Relaxed structures from a DFT study of atomic Mo adsorbed on Mo(110) precovered with 14.3 Si per nm²

They can include metastable forms and reference structures, such as a clean host or a free molecule. Learned potentials proposed many of the starting structures, and made any amorphous part.

A slab (Mo65Si16), relaxed in rev-vdW-DF2 with the first 32 atoms held:
81
Lattice="10.9074 0 0 -3.6358 10.2836 0 0 0 22.5" pbc="T T F"
Mo 0 0 6
Mo 2.727 0 6
Mo 5.454 0 6
Mo 8.181 0 6
Mo -0.909 2.571 6
Mo 1.818 2.571 6
Mo 4.545 2.571 6
Mo 7.272 2.571 6
Mo -1.818 5.142 6
Mo 0.909 5.142 6
Mo 3.636 5.142 6
Mo 6.363 5.142 6
Mo -2.727 7.713 6
Mo 0 7.713 6
Mo 2.727 7.713 6
Mo 5.454 7.713 6
Mo 0.909 1.285 8.226
Mo 3.636 1.285 8.226
Mo 6.363 1.285 8.226
Mo 9.089 1.285 8.226
Mo 0 3.856 8.226
Mo 2.727 3.856 8.226
Mo 5.454 3.856 8.226
Mo 8.181 3.856 8.226
Mo -0.909 6.427 8.226
Mo 1.818 6.427 8.226
Mo 4.545 6.427 8.226
Mo 7.272 6.427 8.226
Mo -1.818 8.998 8.226
Mo 0.909 8.998 8.226
Mo 3.636 8.998 8.226
Mo 6.363 8.998 8.226
Mo 5.434 0.014 10.442
Mo 4.534 2.558 10.442
Mo 0.915 5.14 10.439
Mo 3.651 5.138 10.447
Mo 6.369 5.146 10.443
Mo -0.017 7.717 10.43
Mo 2.72 7.72 10.417
Mo 5.448 7.706 10.449
Mo 8.175 7.705 10.448
Mo 2.704 0.006 10.464
Mo 8.174 0.003 10.454
Mo -0.893 2.551 10.457
Mo 1.819 2.567 10.465
Mo 7.281 2.579 10.476
Mo -1.803 5.135 10.459
Mo 7.259 10.281 10.47
Mo 1.803 6.459 12.544
Mo 5.461 3.874 12.639
Mo 0.859 8.997 12.635
Mo 3.578 9.002 12.602
Mo 0.914 1.294 12.738
Mo 3.626 1.293 12.694
Mo 6.34 1.298 12.693
Mo 9.075 1.264 12.69
Mo 0.029 3.857 12.66
Mo 2.768 3.886 12.693
Mo 8.241 3.859 12.663
Mo -0.941 6.417 12.748
Mo 7.288 6.39 12.674
Mo 4.55 6.477 12.722
Mo 6.346 8.941 12.715
Mo -1.855 8.974 12.654
Si 7.76 0.062 14.748
Si -0.639 2.278 14.75
Si 1.58 5.118 14.715
Si 2.435 0.041 14.791
Si 5.112 0.129 14.768
Si 2.181 2.464 14.848
Si 7.642 2.471 14.756
Si 4.74 2.632 14.788
Mo 6.365 4.746 14.85
Si 1.348 7.673 14.814
Si 7.119 10.137 14.808
Si 3.957 5.23 14.874
Si 6.092 7.285 14.851
Si -1.01 7.917 14.946
Si 3.784 7.877 14.954
Si -0.634 4.591 15.073
Si 8.481 6.059 15.065

A slab (Mo65Si16), relaxed in rev-vdW-DF2 with the first 32 atoms held:
81
Lattice="10.9074 0 0 -3.6358 10.2836 0 0 0 22.5" pbc="T T F"
Mo 0 0 6
Mo 2.727 0 6
Mo 5.454 0 6
Mo 8.181 0 6
Mo -0.909 2.571 6
Mo 1.818 2.571 6
Mo 4.545 2.571 6
Mo 7.272 2.571 6
Mo -1.818 5.142 6
Mo 0.909 5.142 6
Mo 3.636 5.142 6
Mo 6.363 5.142 6
Mo -2.727 7.713 6
Mo 0 7.713 6
Mo 2.727 7.713 6
Mo 5.454 7.713 6
Mo 0.909 1.285 8.226
Mo 3.636 1.285 8.226
Mo 6.363 1.285 8.226
Mo 9.089 1.285 8.226
Mo 0 3.856 8.226
Mo 2.727 3.856 8.226
Mo 5.454 3.856 8.226
Mo 8.181 3.856 8.226
Mo -0.909 6.427 8.226
Mo 1.818 6.427 8.226
Mo 4.545 6.427 8.226
Mo 7.272 6.427 8.226
Mo -1.818 8.998 8.226
Mo 0.909 8.998 8.226
Mo 3.636 8.998 8.226
Mo 6.363 8.998 8.226
Mo 2.727 0.02 10.447
Mo -1.784 5.128 10.417
Mo 6.35 5.14 10.42
Mo -2.724 7.717 10.427
Mo 0.002 7.688 10.42
Mo 5.442 7.732 10.442
Mo 1.812 10.28 10.44
Mo 10.898 0.01 10.469
Mo 1.817 2.569 10.472
Mo 4.551 2.591 10.465
Mo 7.276 2.569 10.453
Mo 9.992 2.559 10.469
Mo 0.923 5.128 10.453
Mo 3.63 5.15 10.453
Mo 2.733 7.713 10.461
Mo 4.556 10.272 10.518
Mo 7.308 6.413 12.521
Mo 6.319 1.282 12.638
Mo 8.145 3.876 12.606
Mo 0.886 8.975 12.58
Mo 0.872 1.252 12.691
Mo 3.628 1.317 12.716
Mo 0.005 3.822 12.685
Mo 2.724 3.861 12.672
Mo 5.427 3.887 12.705
Mo -0.889 6.398 12.653
Mo 1.834 6.443 12.655
Mo 4.583 6.465 12.679
Mo -1.79 8.946 12.652
Mo 9.064 1.265 12.832
Mo 3.642 9.034 12.776
Mo 6.398 8.971 12.793
Si 5.002 0.066 14.68
Si 6.891 2.91 14.654
Si 1.018 5.082 14.748
Si 3.579 5.275 14.73
Si 6.247 6.99 14.729
Si 2.537 0.299 14.769
Si 1.644 2.623 14.807
Si 9.376 3.51 14.823
Si 8.403 5.7 14.754
Si 4.237 2.949 14.903
Si -1.065 7.602 14.926
Si 1.317 7.82 14.853
Si 7.27 0.616 15.028
Si -2.91 9.107 15.023
Si 10.395 1.358 15.074
Si 3.737 7.662 15.075
Mo 5.569 9.403 15.13

A slab (Mo65Si16), relaxed in rev-vdW-DF2 with the first 32 atoms held:
81
Lattice="10.9074 0 0 -3.6358 10.2836 0 0 0 22.5" pbc="T T F"
Mo 0 0 6
Mo 2.727 0 6
Mo 5.454 0 6
Mo 8.181 0 6
Mo -0.909 2.571 6
Mo 1.818 2.571 6
Mo 4.545 2.571 6
Mo 7.272 2.571 6
Mo -1.818 5.142 6
Mo 0.909 5.142 6
Mo 3.636 5.142 6
Mo 6.363 5.142 6
Mo -2.727 7.713 6
Mo 0 7.713 6
Mo 2.727 7.713 6
Mo 5.454 7.713 6
Mo 0.909 1.285 8.226
Mo 3.636 1.285 8.226
Mo 6.363 1.285 8.226
Mo 9.089 1.285 8.226
Mo 0 3.856 8.226
Mo 2.727 3.856 8.226
Mo 5.454 3.856 8.226
Mo 8.181 3.856 8.226
Mo -0.909 6.427 8.226
Mo 1.818 6.427 8.226
Mo 4.545 6.427 8.226
Mo 7.272 6.427 8.226
Mo -1.818 8.998 8.226
Mo 0.909 8.998 8.226
Mo 3.636 8.998 8.226
Mo 6.363 8.998 8.226
Mo 2.746 0.007 10.446
Mo 1.817 2.564 10.441
Mo -1.796 5.138 10.441
Mo 6.365 5.129 10.42
Mo -2.723 7.716 10.426
Mo 5.429 7.74 10.417
Mo 7.248 10.278 10.42
Mo 8.163 0.009 10.453
Mo -0.911 2.576 10.461
Mo 4.562 2.583 10.465
Mo 7.281 2.569 10.453
Mo 0.894 5.148 10.519
Mo 3.633 5.146 10.453
Mo 0.012 7.707 10.468
Mo 2.719 7.703 10.469
Mo 1.816 10.282 10.472
Mo 7.246 6.457 12.521
Mo 0.895 1.257 12.58
Mo 2.739 3.815 12.639
Mo 4.575 6.401 12.606
Mo 3.668 1.289 12.717
Mo 6.368 1.285 12.673
Mo 9.098 1.306 12.655
Mo 5.493 3.842 12.705
Mo 8.203 3.906 12.678
Mo -1.876 9.008 12.652
Mo 0.889 8.952 12.69
Mo 3.602 8.992 12.685
Mo 6.329 9.007 12.651
Mo 0.032 3.873 12.776
Mo 1.806 6.397 12.831
Mo -0.947 6.452 12.793
Si 8.082 0.088 14.748
Si 2.03 2.169 14.68
Si 7.411 2.566 14.731
Si 4.084 4.897 14.654
Si 8.142 5.651 14.73
Si 6.207 7.256 14.752
Si 3.817 7.44 14.823
Si 1.919 10.139 14.807
Si -0.568 10.205 14.77
Si -0.34 1.28 14.851
Si 4.999 2.409 14.903
Si 7.52 9.246 14.925
Si 1.794 4.49 15.029
Si -1.354 8.004 15.024
Si 9.609 3.509 15.075
Mo -0.264 5.814 15.131
Si 1.446 7.684 15.072

A slab (Mo64Si16), relaxed in rev-vdW-DF2 with the first 32 atoms held:
80
Lattice="10.9074 0 0 -3.6358 10.2836 0 0 0 22.5" pbc="T T F"
Mo 0 0 6
Mo 2.727 0 6
Mo 5.454 0 6
Mo 8.181 0 6
Mo -0.909 2.571 6
Mo 1.818 2.571 6
Mo 4.545 2.571 6
Mo 7.272 2.571 6
Mo -1.818 5.142 6
Mo 0.909 5.142 6
Mo 3.636 5.142 6
Mo 6.363 5.142 6
Mo -2.727 7.713 6
Mo 0 7.713 6
Mo 2.727 7.713 6
Mo 5.454 7.713 6
Mo 0.909 1.285 8.226
Mo 3.636 1.285 8.226
Mo 6.363 1.285 8.226
Mo 9.089 1.285 8.226
Mo 0 3.856 8.226
Mo 2.727 3.856 8.226
Mo 5.454 3.856 8.226
Mo 8.181 3.856 8.226
Mo -0.909 6.427 8.226
Mo 1.818 6.427 8.226
Mo 4.545 6.427 8.226
Mo 7.272 6.427 8.226
Mo -1.818 8.998 8.226
Mo 0.909 8.998 8.226
Mo 3.636 8.998 8.226
Mo 6.363 8.998 8.226
Mo -0.895 2.578 10.449
Mo 7.271 2.581 10.447
Mo -1.814 5.135 10.41
Mo 3.634 5.141 10.438
Mo 6.357 5.138 10.419
Mo 0.019 7.714 10.433
Mo 5.448 7.739 10.44
Mo 8.167 7.707 10.437
Mo 5.449 0.005 10.478
Mo 8.166 0.006 10.46
Mo 1.825 2.557 10.464
Mo 4.548 2.567 10.481
Mo 0.924 5.133 10.462
Mo 2.724 7.711 10.474
Mo -0.908 10.283 10.472
Mo 7.255 10.277 10.451
Mo 0.878 1.251 12.647
Mo 9.077 1.309 12.64
Mo 2.714 3.847 12.626
Mo 8.194 3.933 12.647
Mo -0.901 6.418 12.556
Mo 4.574 6.4 12.573
Mo 7.268 6.451 12.614
Mo -1.814 8.991 12.642
Mo 6.365 1.292 12.667
Mo 0.005 3.834 12.707
Mo 5.474 3.858 12.713
Mo 0.899 8.996 12.678
Mo 3.616 8.99 12.737
Mo 6.356 8.974 12.714
Mo 3.637 1.285 12.811
Mo 1.803 6.434 12.765
Si 3.844 5.14 14.638
Si 1.988 2.419 14.702
Si 7.225 2.733 14.67
Si 8.701 5.992 14.738
Si -0.207 7.558 14.698
Si 5.429 0.157 14.823
Si 8.023 0.302 14.776
Si 4.526 7.605 14.838
Si -0.444 1.559 14.878
Si 4.73 2.703 14.897
Si 1.39 4.794 14.858
Si 2.148 8.046 14.91
Si -3.089 9.714 14.861
Si -0.702 9.976 14.879
Si 9.466 3.771 14.976
Si 6.884 7.582 14.984
